Relaxed structures: F-43m SiGe(110) on Fm-3m RbCl(110)

3 cells of SiGe(110) on 2 of RbCl(110), with [1-1-2] along [001]; the film is strained by −3.2% and −3.2% in the plane and +2.4% along its normal. The learned potential PET-MAD placed the film on the substrate, for up to three pairs of terminations. DFT then relaxed up to 6 Å on each side of the interface, with the rest of the substrate held and the rest of the film rigid, and the same atoms of each slab alone.

The interface (Cl16Ge36H6Rb16Si36), relaxed in r2SCAN+rVV10:
110
Lattice="0 6.5535 0 -9.268 0 0 0 0 56" pbc="T T F"
Rb -6.957 3.276 6.964
Rb -2.323 3.276 6.964
Cl -6.942 6.552 6.958
Cl -2.308 6.552 6.958
Cl -4.637 3.28 9.148
Cl -0.003 3.28 9.148
Rb -9.263 0.005 9.18
Rb -4.629 0.005 9.18
Cl -6.951 0 11.525
Cl -2.317 0 11.525
Rb -6.951 3.277 11.525
Rb -2.317 3.277 11.525
Rb -4.634 0 13.842
Rb 0 0 13.842
Cl -4.634 3.277 13.842
Cl 0 3.277 13.842
Cl -6.951 0 16.159
Cl -2.317 0 16.159
Rb -6.951 3.277 16.159
Rb -2.317 3.277 16.159
Rb -4.634 0 18.476
Rb 0 0 18.476
Cl -4.634 3.277 18.476
Cl 0 3.277 18.476
Rb -6.935 3.224 20.737
Cl -6.93 6.476 20.722
Cl -2.29 0.016 20.775
Rb -2.426 3.288 20.887
Rb -9.134 0.382 22.948
Cl -4.802 2.94 22.931
Rb -4.671 6.213 23.189
Cl -1.78 4.301 24.085
Si -7.72 2.7 25.46
Ge -1.795 0.903 25.594
Ge -7.931 5.11 25.648
Si -1.025 5.199 25.95
Ge -5.471 2.511 26.101
Si -3.985 0.763 26.413
Ge -7.969 1.722 27.754
Si -1.119 1.68 27.786
Si -4.243 3.739 27.832
Ge -1.879 3.902 27.786
Si -7.386 5.986 27.795
Ge -5.052 5.956 27.984
Ge -1.857 0.62 29.816
Si -7.355 2.741 29.828
Si -1.17 4.927 29.836
Ge -8.09 4.973 29.836
Si -4.204 0.542 29.892
Ge -5.012 2.743 29.867
Si -1.151 1.64 31.844
Ge -8.076 1.678 31.845
Si -4.24 3.825 31.844
Ge -1.898 3.863 31.845
Si -7.33 6.009 31.844
Ge -4.987 6.047 31.845
Si -4.24 0.548 33.846
Ge -1.898 0.586 33.846
Si -7.33 2.732 33.846
Ge -4.987 2.771 33.846
Si -1.151 4.917 33.846
Ge -8.076 4.955 33.846
Si -1.151 1.64 35.847
Ge -8.076 1.678 35.847
Si -4.24 3.825 35.847
Ge -1.898 3.863 35.847
Si -7.33 6.009 35.847
Ge -4.987 6.047 35.847
Si -4.24 0.548 37.848
Ge -1.898 0.586 37.848
Si -7.33 2.732 37.848
Ge -4.987 2.771 37.848
Si -1.151 4.917 37.848
Ge -8.076 4.955 37.848
Si -1.151 1.64 39.849
Ge -8.076 1.678 39.849
Si -4.24 3.825 39.849
Ge -1.898 3.863 39.849
Si -7.33 6.009 39.849
Ge -4.987 6.047 39.849
Si -4.24 0.548 41.85
Ge -1.898 0.586 41.851
Si -7.33 2.732 41.85
Ge -4.987 2.771 41.851
Si -1.151 4.917 41.85
Ge -8.076 4.955 41.851
Si -1.15 1.641 43.846
Ge -8.073 1.678 43.845
Si -4.239 3.825 43.846
Ge -1.895 3.862 43.845
Si -7.328 6.01 43.846
Ge -4.984 6.047 43.845
Si -4.24 0.544 45.845
Ge -1.891 0.589 45.843
Si -7.33 2.729 45.845
Ge -4.981 2.773 45.843
Si -1.151 4.913 45.845
Ge -8.07 4.958 45.843
Si -1.151 1.642 47.84
Ge -8.081 1.671 47.829
Si -4.24 3.826 47.84
Ge -1.902 3.855 47.829
Si -7.33 6.011 47.84
Ge -4.992 6.04 47.829
H -4.445 0.263 49.037
H -1.694 0.878 49
H -7.535 2.447 49.037
H -4.783 3.062 49
H -1.356 4.632 49.037
H -7.872 5.247 49

The strained slab of F-43m SiGe(110) alone (Ge36H6Si36), relaxed in r2SCAN+rVV10:
78
Lattice="0 6.5535 0 -9.268 0 0 0 0 38.4" pbc="T T F"
Ge -1.745 0.82 7.417
Ge -4.834 3.005 7.417
Ge -7.923 5.189 7.417
Si -3.964 0.953 8.264
Si -7.054 3.138 8.263
Si -0.875 5.322 8.263
Si -1.192 1.597 9.694
Si -4.282 3.782 9.694
Si -7.371 5.966 9.694
Ge -8.092 1.678 9.806
Ge -1.913 3.862 9.806
Ge -5.002 6.047 9.806
Si -4.254 0.546 11.813
Ge -1.905 0.598 11.761
Si -7.344 2.73 11.813
Ge -4.995 2.783 11.761
Si -1.165 4.915 11.813
Ge -8.084 4.967 11.761
Si -1.173 1.632 13.79
Ge -8.098 1.671 13.791
Si -4.262 3.817 13.79
Ge -1.92 3.855 13.791
Si -7.351 6.001 13.79
Ge -5.009 6.039 13.791
Si -4.262 0.54 15.791
Ge -1.92 0.578 15.792
Si -7.351 2.725 15.791
Ge -5.009 2.763 15.792
Ge -8.098 4.947 15.792
Si -1.173 4.909 15.791
Si -1.173 1.632 17.793
Ge -8.098 1.671 17.793
Si -4.262 3.817 17.793
Ge -1.92 3.855 17.793
Si -7.351 6.001 17.793
Ge -5.009 6.039 17.793
Si -4.262 0.54 19.794
Ge -1.92 0.578 19.794
Si -7.351 2.725 19.794
Ge -5.009 2.763 19.794
Ge -8.098 4.947 19.794
Si -1.173 4.909 19.794
Si -1.173 1.632 21.795
Ge -8.098 1.671 21.795
Si -4.262 3.817 21.795
Ge -1.92 3.855 21.795
Si -7.351 6.001 21.795
Ge -5.009 6.039 21.795
Si -4.262 0.54 23.796
Ge -1.92 0.578 23.797
Si -7.351 2.725 23.796
Ge -5.009 2.763 23.797
Ge -8.098 4.947 23.797
Si -1.173 4.909 23.796
Si -1.171 1.633 25.792
Ge -8.095 1.67 25.791
Si -4.261 3.818 25.792
Ge -1.917 3.854 25.791
Si -7.35 6.002 25.792
Ge -5.006 6.039 25.791
Si -4.262 0.536 27.791
Ge -1.913 0.581 27.789
Si -7.352 2.721 27.791
Ge -5.002 2.765 27.789
Ge -8.092 4.95 27.789
Si -1.173 4.905 27.791
Si -1.173 1.634 29.786
Ge -8.103 1.663 29.775
Si -4.262 3.818 29.786
Ge -1.924 3.847 29.775
Si -7.351 6.003 29.786
Ge -5.013 6.032 29.775
H -1.716 0.87 30.946
H -4.805 3.055 30.946
H -7.894 5.239 30.946
H -4.467 0.255 30.983
H -7.556 2.439 30.983
H -1.378 4.624 30.983
